Relaxed surfaces of GeHfTe (P4/nmm)

Miller indices refer to the conventional cell with roughly a = 3.9 Å, c = 8.7 Å. A slab's termination, or an adsorbate's site, needn't be the most stable one. Unless it was free, the lattice is the bulk crystal's, which may come from another functional.

A (001) slab (2 Ge, 2 Hf and 2 Te atoms), relaxed in r2SCAN:
6
Lattice="3.8789 0 0 0 3.8789 0 0 0 21.4445" pbc="T T F"
Te 2.909 2.909 7.346
Hf 0.97 0.97 8.629
Ge 2.909 0.97 10.722
Ge 0.97 2.909 10.722
Hf 2.909 2.909 12.815
Te 0.97 0.97 14.099

A (001) slab with H added as an adsorbate (8 Ge, 1 H, 8 Hf and 8 Te atoms), relaxed in r2SCAN with the first 16 atoms held:
25
Lattice="7.7579 0 0 0 7.7579 0 0 0 21.4445" pbc="T T F"
Te 2.909 2.909 6.096
Te 6.788 2.909 6.096
Te 2.909 6.788 6.096
Te 6.788 6.788 6.096
Hf 0.97 0.97 7.379
Hf 4.849 0.97 7.379
Hf 0.97 4.849 7.379
Hf 4.849 4.849 7.379
Ge 2.909 0.97 9.472
Ge 6.788 0.97 9.472
Ge 0.97 2.909 9.472
Ge 4.849 2.909 9.472
Ge 2.909 4.849 9.472
Ge 6.788 4.849 9.472
Ge 0.97 6.788 9.472
Ge 4.849 6.788 9.472
Hf 2.909 2.909 11.61
Hf 6.788 2.909 11.648
Hf 2.909 6.788 11.574
Hf 6.788 6.788 11.61
Te 1.001 0.939 12.863
Te 4.818 0.939 12.862
Te 1.001 4.88 12.863
Te 4.818 4.88 12.862
H 6.789 2.909 13.478

A (001) slab with H added as an adsorbate (8 Ge, 1 H, 8 Hf and 8 Te atoms), relaxed in r2SCAN with the first 16 atoms held:
25
Lattice="7.7579 0 0 0 7.7579 0 0 0 21.4445" pbc="T T F"
Te 2.909 2.909 6.096
Te 6.788 2.909 6.096
Te 2.909 6.788 6.096
Te 6.788 6.788 6.096
Hf 0.97 0.97 7.379
Hf 4.849 0.97 7.379
Hf 0.97 4.849 7.379
Hf 4.849 4.849 7.379
Ge 2.909 0.97 9.472
Ge 6.788 0.97 9.472
Ge 0.97 2.909 9.472
Ge 4.849 2.909 9.472
Ge 2.909 4.849 9.472
Ge 6.788 4.849 9.472
Ge 0.97 6.788 9.472
Ge 4.849 6.788 9.472
H 0.97 2.902 11.129
Hf 2.977 2.909 11.6
Hf 6.721 2.909 11.6
Hf 2.893 6.788 11.558
Hf 6.804 6.788 11.558
Te 0.97 0.941 12.92
Te 4.849 0.951 12.877
Te 0.97 4.874 12.92
Te 4.849 4.868 12.877
